Relaxed point defects in BiAlO3 (Pcca)

Each is one defect in a periodic cell, named by the atoms that it adds and removes. Nearby atoms may have rearranged, and its site needn't be the most stable one. Unless it was free, the lattice is the bulk crystal's, which may come from another functional.

Al in place of one O atom (Al17Bi16O47, charge +1), loosely relaxed in r2SCAN:
80
Lattice="10.6711 0 0 5.3355 0 -9.9039 5.3355 10.1028 0" pbc="T T T"
O 19.158 6.572 -9.606
O 14 1.439 -9.451
O 15.282 8.937 -9.478
O 8.754 1.373 -9.418
O 13.836 6.263 -9.266
O 15.524 4.016 -9.226
O 9.766 4.249 -9.185
O 9.996 9.123 -9.186
Bi 6.847 0.084 -8.895
Al 12.379 2.123 -8.869
Bi 17.461 5.152 -8.867
Bi 11.815 5.183 -8.73
Bi 17.154 9.601 -8.644
Al 15.007 2.52 -8.49
Al 9.397 7.623 -8.493
Al 14.665 7.603 -8.473
Al 9.383 2.693 -8.428
O 10.997 2.397 -7.656
O 10.874 6.991 -7.683
O 13.451 2.929 -7.565
O 16.016 6.914 -7.47
O 5.525 1.869 -7.431
O 13.46 8.286 -7.368
O 8.108 3.143 -7.279
O 8.278 7.912 -7.164
Al 12.092 7.601 -6.476
Al 17.368 7.523 -6.394
Al 6.757 2.483 -6.323
Bi 14.727 5.04 -6.179
Al 12.299 2.654 -6.149
Bi 9.309 9.959 -6.09
Bi 9.249 5.014 -6.006
Bi 14.751 10.071 -5.962
O 12.7 6.117 -5.717
O 12.617 0.997 -5.599
O 11.193 8.801 -5.551
O 7.474 1.086 -5.521
O 5.833 3.737 -5.453
O 7.291 6.089 -5.527
O 11.107 3.757 -5.404
O 16.528 8.696 -5.352
O 13.666 3.493 -4.923
O 8.472 3.77 -4.457
O 13.88 8.769 -4.533
O 4.7 1.046 -4.373
O 8.551 8.784 -4.442
O 15.236 6.002 -4.335
O 10.081 6.143 -4.265
O 10.044 1.068 -4.19
Bi 11.981 5.041 -3.936
Bi 11.989 10.001 -3.886
Bi 6.595 4.957 -3.835
Bi 17.376 9.983 -3.796
Al 3.904 2.491 -3.734
Al 14.692 7.524 -3.571
Al 9.3 2.522 -3.487
Al 9.365 7.567 -3.46
O 5.175 3.231 -2.699
O 2.599 2.044 -2.605
O 7.897 1.975 -2.519
O 10.592 3.259 -2.481
O 13.33 7.02 -2.519
O 16.038 8.048 -2.548
O 10.722 8.249 -2.541
O 8.111 6.929 -2.379
Al 6.372 2.347 -1.715
Al 11.973 2.622 -1.53
Al 6.7 7.55 -1.473
Al 12.023 7.622 -1.488
Bi 4.174 0.257 -1.31
Bi 3.947 5.184 -1.192
Bi 9.332 0.057 -1.03
Bi 9.32 5.151 -1.01
O 12.714 4.004 -0.697
O 5.967 6.164 -0.632
O 11.149 6.303 -0.617
O 7.254 8.91 -0.577
O 12.686 9.029 -0.638
O 11.253 1.361 -0.514
O 6.838 3.298 -0.286

Al in place of one O atom (Al17Bi16O47, charge +3), loosely relaxed in r2SCAN:
80
Lattice="10.6711 0 0 5.3355 0 -9.9039 5.3355 10.1028 0" pbc="T T T"
O 10.255 8.605 -9.66
O 15.472 8.805 -9.488
O 15.501 3.691 -9.441
O 10.147 3.789 -9.42
O 14.058 0.975 -9.192
O 8.604 1.096 -9.231
O 8.634 6.099 -9.19
O 13.965 6.137 -9.138
Bi 6.651 0.028 -8.875
Al 14.122 2.701 -8.916
Bi 11.906 5.119 -8.775
Bi 17.322 9.966 -8.845
Bi 17.348 4.97 -8.71
Al 9.373 2.508 -8.47
Al 9.348 7.579 -8.483
Al 14.567 7.676 -8.478
O 18.51 8.097 -7.617
O 10.741 1.954 -7.481
O 10.722 6.872 -7.464
O 13.223 8.363 -7.524
O 8.118 3.254 -7.421
O 15.804 7.196 -7.265
O 13.585 3.041 -7.234
Bi 9.651 9.719 -6.53
Al 11.966 2.573 -6.415
Al 12.043 7.607 -6.448
Al 17.303 7.658 -6.406
O 5.551 3.263 -6.108
Bi 9.348 5.14 -6.089
Bi 14.83 5.313 -6.118
Al 7.236 2.788 -5.951
Bi 14.763 10.101 -5.963
Al 14.684 2.265 -5.721
O 7.442 1.108 -5.559
O 11.225 3.963 -5.618
O 7.217 6.165 -5.602
O 12.853 6.273 -5.599
O 12.918 1.431 -5.473
O 16.688 9.01 -5.462
O 11.308 8.812 -5.391
O 8.338 3.621 -4.704
O 8.666 8.864 -4.711
O 14.117 3.725 -4.569
O 10.204 1.265 -4.361
O 13.92 8.961 -4.359
O 4.752 1.422 -4.184
O 9.977 6.111 -4.22
O 15.444 6.262 -4.228
Bi 12.28 0.102 -3.951
Bi 12.081 5.043 -3.931
Bi 6.624 0.075 -3.841
Bi 6.737 5.468 -3.624
Al 9.312 7.654 -3.577
Al 9.318 2.561 -3.526
Al 14.581 7.627 -3.441
Al 4.097 2.716 -3.208
O 13.178 6.968 -2.572
O 7.773 7.209 -2.644
O 7.988 2.037 -2.48
O 10.586 3.335 -2.476
O 2.649 2.226 -2.391
O 10.533 8.219 -2.428
O 15.874 8.25 -2.403
O 5.425 3.402 -2.275
Al 11.9 7.565 -1.472
Al 6.683 2.519 -1.371
Al 11.891 2.609 -1.42
Al 6.48 7.705 -1.31
Bi 14.666 10.009 -1.175
Bi 9.32 10.101 -1.102
Bi 3.909 4.995 -1.038
Bi 9.404 5.077 -1.012
O 11.285 1.077 -0.772
O 5.933 1.083 -0.664
O 6.055 6.061 -0.729
O 11.256 6.131 -0.609
O 12.789 8.785 -0.551
O 12.756 3.78 -0.374
O 7.52 8.815 -0.403
O 7.583 3.471 -0.126

Al in place of one O atom (Al17Bi16O47, charge +5), loosely relaxed in r2SCAN:
80
Lattice="10.6711 0 0 5.3355 0 -9.9039 5.3355 10.1028 0" pbc="T T T"
O 10.289 8.677 -9.577
O 15.496 3.628 -9.504
O 10.174 3.749 -9.468
O 15.531 8.79 -9.506
O 8.664 1.067 -9.263
O 8.591 6.007 -9.176
O 14.038 0.985 -9.132
O 13.983 6.112 -9.113
Bi 6.701 0.038 -8.891
Al 14.086 2.72 -8.944
Bi 11.864 5.145 -8.817
Bi 17.338 9.988 -8.776
Bi 17.314 4.824 -8.701
Al 9.228 7.566 -8.641
Al 9.382 2.501 -8.502
Al 14.561 7.692 -8.531
O 10.737 1.923 -7.496
O 10.628 7.019 -7.5
O 13.232 8.38 -7.548
O 8.144 3.254 -7.449
O 13.563 3.08 -7.259
O 15.847 7.28 -7.284
O 18.772 8.168 -7.329
Al 11.998 7.631 -6.523
Al 11.937 2.565 -6.419
Al 17.33 7.678 -6.354
O 5.562 3.265 -6.302
Bi 9.344 5.197 -6.106
Bi 14.802 5.523 -6.143
Bi 9.378 9.716 -6.125
Bi 14.786 10.094 -6.054
Al 7.232 2.797 -5.993
Al 14.638 2.586 -5.805
O 7.467 1.111 -5.603
O 11.23 3.968 -5.611
O 7.224 6.171 -5.581
O 12.818 6.327 -5.636
O 12.973 1.414 -5.533
O 16.743 9.081 -5.477
O 11.23 8.799 -5.447
O 8.302 3.652 -4.733
O 14.15 3.805 -4.554
O 10.209 1.332 -4.461
O 4.669 1.427 -4.521
O 8.635 8.877 -4.388
O 13.929 9.015 -4.358
O 15.457 6.384 -4.256
O 9.998 6.115 -4.21
Bi 6.719 0.045 -3.909
Bi 12.059 5.09 -3.944
Bi 12.107 0.208 -3.841
Al 9.3 2.595 -3.572
Bi 6.695 5.439 -3.637
Al 9.342 7.576 -3.412
Al 14.607 7.696 -3.389
Al 4.038 2.609 -3.298
O 7.789 7.075 -2.57
O 7.99 2.002 -2.538
O 2.551 2.157 -2.52
O 10.577 3.351 -2.524
O 13.239 7.054 -2.484
O 15.931 8.353 -2.396
O 5.355 3.182 -2.307
O 10.59 8.165 -2.305
Al 11.851 2.585 -1.462
Al 6.692 2.457 -1.397
Al 11.966 7.526 -1.323
Al 6.506 7.695 -1.314
Bi 3.861 4.926 -1.054
Bi 14.647 10.006 -1.091
Bi 9.4 10.05 -1.118
Bi 9.419 5.081 -1.031
O 11.258 1.035 -0.828
O 6.082 0.948 -0.676
O 5.975 6.08 -0.74
O 11.303 6.035 -0.594
O 12.772 3.661 -0.373
O 7.571 8.794 -0.411
O 7.547 3.471 -0.155
O 12.946 8.541 -0.193

Al in place of one O atom (Al17Bi16O47, charge -1), loosely relaxed in r2SCAN:
80
Lattice="10.6711 0 0 5.3355 0 -9.9039 5.3355 10.1028 0" pbc="T T T"
O 15.402 8.64 -9.623
O 10.027 3.522 -9.469
O 13.863 1.234 -9.266
O 15.396 3.868 -9.33
O 8.678 6.143 -9.256
O 13.887 6.165 -9.296
O 10.101 8.957 -9.275
O 8.714 1.299 -9.152
Bi 12.013 5.023 -8.91
Bi 6.747 0.054 -8.798
Bi 17.284 5.087 -8.767
Bi 17.009 10.092 -8.822
Al 9.481 7.523 -8.45
Al 14.686 7.535 -8.485
Al 14.635 2.556 -8.407
Al 9.215 2.632 -8.124
O 10.894 6.912 -7.556
O 16.066 7.019 -7.47
O 5.306 1.959 -7.413
O 13.306 3.211 -7.387
O 13.453 8.203 -7.398
O 7.866 3.338 -7.31
O 8.247 8.015 -7.305
O 10.57 2.097 -7.157
Al 17.429 7.595 -6.45
Al 12.095 7.585 -6.437
Al 6.59 2.545 -6.343
Al 12.043 2.567 -6.276
Bi 9.28 10.025 -6.177
Bi 9.32 5.092 -6.01
Bi 14.661 5.071 -6.04
Bi 14.81 10.04 -6.012
O 7.452 1.197 -5.589
O 7.373 6.145 -5.623
O 11.262 8.896 -5.597
O 12.785 1.146 -5.528
O 5.813 3.841 -5.453
O 12.749 6.228 -5.512
O 16.617 8.789 -5.403
O 11.226 3.839 -5.34
O 8.564 8.756 -4.573
O 13.836 3.789 -4.505
O 4.72 1.114 -4.412
O 8.574 3.834 -4.427
O 13.927 8.862 -4.41
O 10.154 1.122 -4.342
O 10.079 6.2 -4.328
O 15.34 6.177 -4.29
Bi 6.672 0.019 -3.944
Bi 6.63 5.08 -3.852
Bi 12.029 5.06 -3.823
Bi 17.448 10.025 -3.809
Al 4.058 2.542 -3.596
Al 9.445 2.539 -3.574
Al 9.326 7.568 -3.507
Al 14.735 7.616 -3.456
O 5.453 3.341 -2.786
O 10.771 8.158 -2.582
O 8.125 1.936 -2.549
O 10.744 3.164 -2.506
O 16.134 8.21 -2.535
O 2.782 2.032 -2.445
O 8.075 6.916 -2.391
O 13.483 7.059 -2.298
Al 6.747 2.639 -1.704
Al 12.059 2.547 -1.463
Bi 9.206 9.703 -1.528
Al 6.69 7.562 -1.435
Al 12.03 7.649 -1.405
Bi 3.892 5.09 -1.127
Bi 9.39 5.065 -1.138
Bi 9.268 0.081 -0.974
O 7.458 4.004 -0.793
O 11.347 1.205 -0.57
O 5.837 6.251 -0.599
O 11.332 6.266 -0.573
O 12.683 9.067 -0.591
O 12.719 3.894 -0.529
O 7.388 8.826 -0.418
Al 4.921 1.746 -0.344

Al in place of one O atom (Al17Bi16O47, charge -3), loosely relaxed in r2SCAN:
80
Lattice="10.6711 0 0 5.3355 0 -9.9039 5.3355 10.1028 0" pbc="T T T"
O 9.973 8.875 -9.573
O 14.233 1.241 -9.359
O 10.091 3.676 -9.443
O 15.462 3.805 -9.354
O 8.634 6.158 -9.286
O 8.618 0.96 -9.217
O 13.869 6.043 -9.178
Bi 11.905 5.012 -8.765
Bi 17.301 5.033 -8.792
Bi 11.937 10.043 -8.84
Al 14.622 7.569 -8.627
Al 9.215 2.473 -8.478
Al 9.307 7.629 -8.541
Al 14.62 2.586 -8.377
Bi 11.809 0.177 -7.998
O 10.723 7.156 -7.578
O 7.907 3.174 -7.478
O 15.925 7.013 -7.473
O 18.636 8.166 -7.513
O 13.429 8.295 -7.449
O 5.235 2.061 -7.285
O 10.561 2.111 -7.281
O 13.277 3.249 -7.328
Al 12.046 7.648 -6.505
Al 17.289 7.605 -6.483
Al 6.663 2.55 -6.346
Al 11.998 2.563 -6.243
Bi 9.342 5.091 -6.164
Bi 3.864 0.143 -6.127
Bi 14.676 5.108 -6.016
Bi 14.732 10.006 -5.995
O 7.386 6.162 -5.749
O 12.647 6.178 -5.705
O 7.372 1.157 -5.562
O 11.231 8.876 -5.555
O 5.846 3.835 -5.431
O 16.559 8.722 -5.289
O 12.8 1.339 -5.225
O 11.082 3.705 -5.202
O 8.525 3.769 -4.761
O 8.517 8.87 -4.554
O 4.744 1.174 -4.363
O 13.885 3.915 -4.358
O 9.918 6.153 -4.377
O 13.868 8.767 -4.402
O 10.13 1.136 -4.265
O 15.404 6.2 -4.26
Bi 6.765 5.038 -3.913
Bi 11.96 10.027 -3.933
Al 9.75 2.808 -3.785
Bi 12.024 5.205 -3.781
Bi 17.374 9.996 -3.732
Al 9.234 7.584 -3.583
Al 4.137 2.612 -3.532
Al 14.643 7.558 -3.379
O 10.655 8.164 -2.716
O 5.556 3.304 -2.63
O 11.043 3.315 -2.567
O 8.506 2.78 -2.483
O 7.921 7.068 -2.495
O 13.278 6.967 -2.386
O 15.971 8.216 -2.393
O 2.976 2.078 -2.326
Al 6.963 2.678 -1.67
Al 12.184 2.515 -1.464
Al 6.595 7.532 -1.382
Al 11.685 7.644 -1.33
Bi 9.211 9.93 -1.317
Bi 9.326 0.177 -1.18
Bi 9.284 4.923 -1.076
Bi 3.932 4.964 -1.083
O 12.62 9.102 -0.91
O 11.468 1.034 -0.808
Al 6.37 0.513 -0.671
O 11.382 5.976 -0.749
O 5.882 6.077 -0.663
O 7.447 3.822 -0.385
O 2.168 3.673 -0.312
O 7.361 8.524 -0.154
O 10.147 8.22 -0.124

Al in place of one O atom (Al17Bi16O47, charge +2, atomic moments summing to 0.7 μB), loosely relaxed in r2SCAN:
80
Lattice="10.6711 0 0 5.3355 0 -9.9039 5.3355 10.1028 0" pbc="T T T"
O 19.174 6.495 -9.521
O 15.266 8.869 -9.545
O 8.74 1.291 -9.375
O 13.999 1.413 -9.283
O 15.498 4.009 -9.29
O 9.883 4.144 -9.256
O 13.82 6.265 -9.294
O 10.042 9.089 -9.246
Al 15.504 2.306 -8.958
Bi 17.403 5.204 -8.854
Bi 12.224 10.064 -8.856
Al 12.594 2.416 -8.787
Bi 11.796 5.335 -8.684
Bi 17.009 9.803 -8.707
Al 9.443 2.633 -8.457
Al 14.674 7.573 -8.484
Al 9.33 7.672 -8.483
O 11.074 2.221 -7.746
O 16.082 6.993 -7.56
O 10.773 7.075 -7.595
O 5.661 1.869 -7.514
O 13.355 3.216 -7.401
O 13.409 8.244 -7.422
O 18.744 8.163 -7.332
O 8.238 3.101 -7.24
Al 17.354 7.54 -6.387
Al 12.079 7.599 -6.41
Al 6.831 2.48 -6.334
Bi 14.683 4.875 -6.214
Al 12.304 2.65 -6.066
Bi 9.309 10.015 -6.1
Bi 9.281 4.925 -5.998
Bi 14.737 10.055 -5.942
O 12.643 6.053 -5.746
O 12.634 0.982 -5.597
O 7.327 6.085 -5.608
O 7.47 1.065 -5.506
O 5.841 3.696 -5.475
O 11.173 8.806 -5.506
O 11.065 3.667 -5.321
O 16.482 8.673 -5.336
O 13.684 3.471 -4.823
O 13.805 8.685 -4.613
O 8.447 3.718 -4.454
O 8.521 8.741 -4.536
O 4.689 1.018 -4.309
O 15.221 5.965 -4.335
O 10.052 6.1 -4.222
O 10.028 1.003 -4.149
Bi 6.567 4.988 -3.893
Bi 11.968 5.047 -3.909
Bi 11.987 9.986 -3.888
Bi 17.367 9.942 -3.81
Al 3.938 2.476 -3.646
Al 14.642 7.483 -3.605
Al 9.323 2.501 -3.476
Al 9.326 7.557 -3.495
O 5.232 3.203 -2.631
O 10.665 8.262 -2.551
O 2.635 2 -2.508
O 10.623 3.233 -2.474
O 13.277 7.017 -2.527
O 15.93 8.117 -2.549
O 7.961 1.95 -2.431
O 8.019 6.982 -2.434
Al 6.478 2.437 -1.623
Al 12 2.651 -1.499
Al 6.633 7.612 -1.513
Al 11.956 7.607 -1.51
Bi 4.126 0.239 -1.321
Bi 3.96 5.172 -1.17
Bi 9.264 5.123 -1.037
Bi 14.558 10.061 -1.035
O 7.218 9.071 -0.752
O 12.74 4.026 -0.674
O 5.91 6.291 -0.583
O 11.118 6.293 -0.627
O 12.69 8.939 -0.576
O 11.187 1.53 -0.34
O 7.073 3.477 -0.285

Al in place of one O atom (Al17Bi16O47, charge +4, atomic moments summing to 0.7 μB), loosely relaxed in r2SCAN:
80
Lattice="10.6711 0 0 5.3355 0 -9.9039 5.3355 10.1028 0" pbc="T T T"
O 10.233 8.684 -9.566
O 15.487 3.68 -9.459
O 15.481 8.807 -9.493
O 10.151 3.781 -9.447
O 8.625 1.094 -9.256
O 14.023 0.996 -9.176
O 8.596 6.063 -9.211
O 13.958 6.134 -9.146
Bi 6.674 0.047 -8.876
Al 14.096 2.721 -8.925
Bi 11.882 5.139 -8.793
Bi 17.319 9.986 -8.821
Bi 17.326 4.896 -8.715
Al 9.304 7.537 -8.559
Al 9.383 2.508 -8.488
Al 14.57 7.675 -8.499
O 10.748 1.944 -7.5
O 10.675 6.983 -7.467
O 18.639 8.133 -7.494
O 13.246 8.366 -7.521
O 8.136 3.256 -7.434
O 15.842 7.209 -7.295
O 13.575 3.065 -7.239
Al 12.043 7.615 -6.471
Al 11.958 2.561 -6.416
Al 17.318 7.656 -6.391
Bi 9.52 9.669 -6.328
O 5.563 3.266 -6.209
Bi 9.352 5.153 -6.09
Bi 14.813 5.392 -6.127
Al 7.238 2.789 -5.97
Bi 14.766 10.081 -6.005
Al 14.668 2.412 -5.771
O 7.452 1.107 -5.574
O 11.222 3.938 -5.589
O 7.24 6.167 -5.591
O 12.828 6.269 -5.622
O 12.955 1.4 -5.515
O 16.717 9.025 -5.465
O 11.295 8.801 -5.401
O 8.329 3.632 -4.72
O 14.136 3.748 -4.571
O 8.661 8.886 -4.547
O 10.204 1.285 -4.409
O 13.925 8.978 -4.357
O 4.735 1.422 -4.338
O 9.992 6.104 -4.209
O 15.45 6.308 -4.239
Bi 6.672 0.063 -3.864
Bi 12.2 0.149 -3.898
Bi 12.07 5.057 -3.923
Bi 6.718 5.446 -3.637
Al 9.318 2.57 -3.545
Al 9.329 7.616 -3.501
Al 14.594 7.652 -3.414
Al 4.085 2.665 -3.25
O 7.787 7.142 -2.608
O 7.997 2.039 -2.492
O 2.618 2.184 -2.452
O 10.597 3.339 -2.508
O 13.204 6.997 -2.537
O 10.558 8.199 -2.375
O 15.893 8.289 -2.384
O 5.4 3.32 -2.293
Al 11.884 2.591 -1.45
Al 6.686 2.502 -1.378
Al 11.928 7.55 -1.416
Al 6.505 7.694 -1.326
Bi 3.878 4.963 -1.062
Bi 14.65 10.016 -1.132
Bi 9.351 10.074 -1.114
Bi 9.414 5.087 -1.026
O 11.275 1.071 -0.775
O 5.98 1.043 -0.663
O 6.006 6.082 -0.725
O 11.273 6.096 -0.598
O 12.757 3.728 -0.386
O 12.835 8.716 -0.432
O 7.52 8.815 -0.408
O 7.555 3.49 -0.129

Al in place of one O atom (Al17Bi16O47, charge -2, atomic moments summing to 0.8 μB), loosely relaxed in r2SCAN:
80
Lattice="10.6711 0 0 5.3355 0 -9.9039 5.3355 10.1028 0" pbc="T T T"
O 9.992 8.846 -9.573
O 10.097 3.679 -9.459
O 15.463 3.741 -9.394
O 8.61 6.148 -9.274
O 8.623 0.952 -9.201
O 14.15 1.151 -9.197
O 13.882 6.016 -9.185
Bi 11.913 5.009 -8.775
Bi 17.286 5.016 -8.805
Bi 11.96 10.03 -8.808
Al 14.605 7.553 -8.639
Al 9.238 2.475 -8.486
Al 9.304 7.614 -8.538
Al 14.659 2.568 -8.341
Bi 11.892 0.292 -8.117
O 10.715 7.145 -7.567
O 7.951 3.184 -7.472
O 15.939 7.075 -7.492
O 18.655 8.198 -7.514
O 13.416 8.28 -7.446
O 5.3 2.048 -7.284
O 10.621 2.114 -7.314
O 13.306 3.226 -7.312
Al 12.037 7.635 -6.498
Al 17.314 7.611 -6.502
Al 6.716 2.561 -6.331
Al 12.013 2.591 -6.214
Bi 9.342 5.095 -6.167
Bi 3.944 0.11 -6.079
Bi 14.675 5.115 -5.998
Bi 14.719 10.014 -5.997
O 7.394 6.176 -5.748
O 12.646 6.184 -5.672
O 7.425 1.136 -5.565
O 11.223 8.888 -5.556
O 5.851 3.838 -5.435
O 16.589 8.781 -5.361
O 12.814 1.311 -5.277
O 11.074 3.708 -5.19
O 8.509 3.764 -4.776
O 8.532 8.875 -4.523
O 13.876 3.906 -4.371
O 9.918 6.145 -4.36
O 13.889 8.788 -4.422
O 10.118 1.139 -4.309
O 4.777 1.173 -4.35
O 15.41 6.219 -4.259
Bi 6.764 5.044 -3.921
Bi 11.982 10.015 -3.91
Al 9.725 2.802 -3.795
Bi 12.012 5.207 -3.761
Bi 17.365 10.014 -3.758
Al 9.231 7.57 -3.565
Al 4.123 2.608 -3.528
Al 14.632 7.565 -3.375
O 10.645 8.176 -2.704
O 5.523 3.331 -2.625
O 11.011 3.293 -2.567
O 8.471 2.753 -2.507
O 7.909 7.073 -2.487
O 2.933 2.048 -2.354
O 13.254 6.995 -2.401
O 15.965 8.24 -2.401
Al 6.934 2.697 -1.688
Al 12.158 2.51 -1.458
Al 6.581 7.538 -1.377
Al 11.668 7.65 -1.312
Bi 9.173 9.924 -1.329
Bi 9.312 0.174 -1.107
Bi 9.274 4.887 -1.09
Bi 3.925 4.97 -1.084
O 12.605 9.118 -0.906
Al 6.291 0.509 -0.783
O 11.434 1.05 -0.751
O 11.353 5.983 -0.743
O 5.868 6.085 -0.654
O 7.44 3.812 -0.397
O 2.164 3.678 -0.332
O 10.152 8.251 -0.1
O 7.37 8.512 -0.143

Bi in place of one O atom (Al16Bi17O47, charge +1), loosely relaxed in r2SCAN:
80
Lattice="10.6711 0 0 5.3355 0 -9.9039 5.3355 10.1028 0" pbc="T T T"
O 10.161 3.772 -9.456
O 15.287 3.759 -9.508
O 10.085 8.908 -9.403
O 15.406 8.863 -9.407
O 8.579 1.189 -9.279
O 13.852 1.195 -9.304
O 8.693 6.141 -9.252
O 13.904 6.2 -9.338
Al 13.771 2.925 -9.102
Bi 11.812 5.256 -8.848
Bi 17.291 10.009 -8.816
Bi 12.027 10.067 -8.803
Bi 17.309 4.967 -8.712
Al 9.418 2.522 -8.451
Al 9.272 7.629 -8.496
Al 14.652 7.562 -8.478
O 12.934 3.422 -7.618
O 18.604 8.194 -7.483
O 10.68 1.808 -7.436
O 15.986 6.993 -7.437
O 10.635 7.169 -7.412
O 13.352 8.172 -7.424
Bi 5.303 2.517 -7.315
O 8.406 3.381 -7.253
Al 11.942 2.523 -6.422
Al 17.341 7.549 -6.418
Al 12.031 7.625 -6.376
Bi 14.597 5.081 -6.152
Bi 9.332 10.053 -6.052
Bi 9.525 5.245 -6.045
Bi 14.751 9.986 -6.036
Al 7.634 2.863 -5.752
O 12.781 1.192 -5.591
O 12.609 6.136 -5.608
O 7.422 6.163 -5.593
O 7.569 1.145 -5.506
O 6.089 3.638 -5.369
O 11.186 3.757 -5.406
O 16.629 8.84 -5.441
O 11.264 8.9 -5.436
O 8.636 3.696 -4.545
O 13.939 3.791 -4.542
O 13.884 8.78 -4.475
O 8.57 8.861 -4.381
O 4.762 1.11 -4.321
O 10.101 1.097 -4.315
O 15.424 6.177 -4.332
O 10.086 6.154 -4.153
Bi 12.059 0.013 -3.855
Bi 12.075 4.938 -3.838
Bi 6.621 5.14 -3.835
Bi 12.038 10.083 -3.846
Al 4.04 2.535 -3.548
Al 9.432 2.501 -3.462
Al 14.687 7.569 -3.484
Al 9.363 7.609 -3.449
O 8.028 2.042 -2.466
O 2.698 2.05 -2.471
O 5.331 3.217 -2.506
O 10.731 3.191 -2.479
O 7.983 7.003 -2.495
O 13.349 6.985 -2.471
O 16.003 8.287 -2.517
O 10.674 8.262 -2.434
Al 6.605 2.517 -1.5
Al 6.637 7.62 -1.506
Al 12.003 7.566 -1.461
Al 12.005 2.514 -1.417
Bi 9.386 5.161 -1.171
Bi 3.972 0.021 -1.109
Bi 9.318 0.007 -1.089
Bi 3.888 4.974 -1.097
O 5.896 6.161 -0.828
O 5.927 1.114 -0.654
O 11.252 6.165 -0.65
O 11.266 1.118 -0.62
O 7.445 8.856 -0.552
O 12.8 8.805 -0.491
O 7.389 3.711 -0.406
O 12.747 3.754 -0.401

Bi in place of one O atom (Al16Bi17O47, charge +3), loosely relaxed in r2SCAN:
80
Lattice="10.6711 0 0 5.3355 0 -9.9039 5.3355 10.1028 0" pbc="T T T"
O 10.2 8.805 -9.586
O 10.156 3.717 -9.455
O 15.504 8.853 -9.398
O 8.58 1.118 -9.277
O 13.997 1.13 -9.275
O 15.396 3.758 -9.323
O 8.611 6.028 -9.278
O 13.867 6.182 -9.286
Al 13.921 2.856 -9.044
Bi 11.985 10.09 -8.868
Bi 11.809 5.15 -8.838
Al 9.025 7.682 -8.844
Bi 17.329 10.03 -8.792
Bi 17.321 4.907 -8.719
Al 9.285 2.525 -8.472
Al 14.543 7.643 -8.531
O 18.375 8.077 -7.666
O 13.027 3.262 -7.573
O 13.186 8.356 -7.613
O 10.523 1.895 -7.361
O 8.053 3.296 -7.425
O 10.474 7.278 -7.442
O 15.7 7.056 -7.299
Al 12.028 7.62 -6.524
Bi 14.902 1.543 -6.367
Al 11.815 2.609 -6.404
Al 17.141 7.565 -6.45
Bi 14.683 5.122 -6.145
Bi 9.404 5.314 -6.067
Bi 9.419 0.015 -6.044
Bi 9.236 8.774 -5.921
Al 7.401 2.917 -5.833
O 12.735 6.218 -5.725
O 7.421 1.189 -5.594
O 12.854 1.413 -5.583
O 7.368 6.305 -5.575
O 5.961 3.875 -5.48
O 11.158 3.944 -5.465
O 16.776 9.031 -5.541
O 11.386 8.796 -5.39
O 8.505 3.732 -4.66
O 10.16 1.313 -4.495
O 13.962 3.923 -4.411
O 15.436 6.329 -4.444
O 4.822 1.354 -4.317
O 13.991 8.99 -4.33
O 10.024 6.28 -4.226
Bi 6.721 0.025 -3.863
Bi 12.073 5.09 -3.894
Bi 6.587 5.204 -3.857
Bi 12.099 0.145 -3.835
O 8.683 9.081 -3.761
Al 9.43 2.621 -3.559
Al 14.751 7.656 -3.459
Al 4.064 2.666 -3.419
Al 9.396 7.581 -3.165
O 10.759 3.27 -2.555
O 8.091 2.091 -2.514
O 16.148 8.294 -2.536
O 2.737 2.058 -2.434
O 5.41 3.284 -2.425
O 13.467 7.016 -2.413
O 8.064 6.881 -2.255
O 10.802 8.196 -2.291
Al 6.7 2.516 -1.488
Al 11.992 2.542 -1.474
Al 6.655 7.598 -1.391
Al 12.124 7.51 -1.348
Bi 9.357 0.022 -1.158
Bi 4.038 0.011 -1.111
Bi 3.901 4.918 -1.123
Bi 9.413 5.127 -1.065
O 11.274 1.073 -0.805
O 5.855 6.129 -0.754
O 6.079 1.03 -0.736
O 11.328 6.117 -0.575
O 12.752 3.688 -0.364
O 7.52 8.838 -0.444
O 7.496 3.653 -0.325
O 13.004 8.617 -0.252

Bi in place of one O atom (Al16Bi17O47, charge +5), loosely relaxed in r2SCAN:
80
Lattice="10.6711 0 0 5.3355 0 -9.9039 5.3355 10.1028 0" pbc="T T T"
O 10.134 3.785 -9.476
O 15.418 3.742 -9.399
O 10.055 8.834 -9.411
O 15.438 8.864 -9.44
O 8.563 1.115 -9.314
O 13.885 1.143 -9.282
O 8.583 6.065 -9.262
O 13.89 6.19 -9.223
Al 19.348 7.789 -9.057
Al 13.95 2.866 -9.039
Bi 11.791 5.212 -8.878
Bi 6.649 0.004 -8.83
Bi 11.866 0.071 -8.807
Bi 17.297 4.891 -8.725
Al 9.295 2.539 -8.538
Al 14.537 7.681 -8.501
O 10.611 1.923 -7.495
O 8.053 3.25 -7.472
O 13.222 3.268 -7.472
O 18.504 8.135 -7.515
O 13.19 8.343 -7.522
O 15.749 7.161 -7.268
O 10.499 7.271 -7.012
Al 11.879 2.574 -6.471
Al 17.242 7.586 -6.374
Bi 9.529 9.138 -6.377
Al 12.13 7.649 -6.295
Bi 14.94 2.161 -6.059
Bi 9.453 5.325 -6.13
Bi 14.738 5.396 -6.144
Bi 14.737 10.071 -5.977
Al 7.502 2.854 -5.861
O 12.869 1.282 -5.718
O 7.35 6.162 -5.653
O 12.832 6.208 -5.616
O 7.451 1.151 -5.521
O 5.987 3.699 -5.506
O 11.209 3.884 -5.52
O 16.656 8.961 -5.464
O 11.377 8.828 -5.243
O 8.557 3.67 -4.665
O 14.131 3.599 -4.617
O 8.616 8.601 -4.578
O 13.934 8.894 -4.369
O 10.23 1.196 -4.341
O 15.454 6.251 -4.301
O 4.707 1.178 -4.171
O 10.126 6.076 -4.187
Bi 12.219 0.068 -3.976
Bi 12.054 4.924 -3.886
Bi 6.667 5.102 -3.861
Bi 6.728 0.031 -3.757
Al 9.448 2.581 -3.52
Al 9.438 7.541 -3.422
Al 14.726 7.644 -3.406
Al 4.097 2.581 -3.256
O 10.765 3.323 -2.558
O 16.078 8.351 -2.484
O 2.697 2.108 -2.366
O 8.138 2.121 -2.41
O 5.464 3.309 -2.429
O 8.081 7.048 -2.386
O 13.416 7.028 -2.375
O 10.734 8.255 -2.434
Al 6.659 7.624 -1.462
Al 6.707 2.538 -1.431
Al 11.949 2.566 -1.424
Al 11.997 7.532 -1.426
Bi 9.359 0.042 -1.131
Bi 3.863 4.981 -1.131
Bi 9.363 5.185 -1.076
Bi 9.271 10.059 -1.121
O 5.905 6.143 -0.8
O 5.964 1.068 -0.739
O 11.221 1.109 -0.735
O 11.26 6.137 -0.607
O 12.747 3.74 -0.374
O 7.426 8.844 -0.42
O 12.823 8.612 -0.258
O 7.457 3.681 -0.246
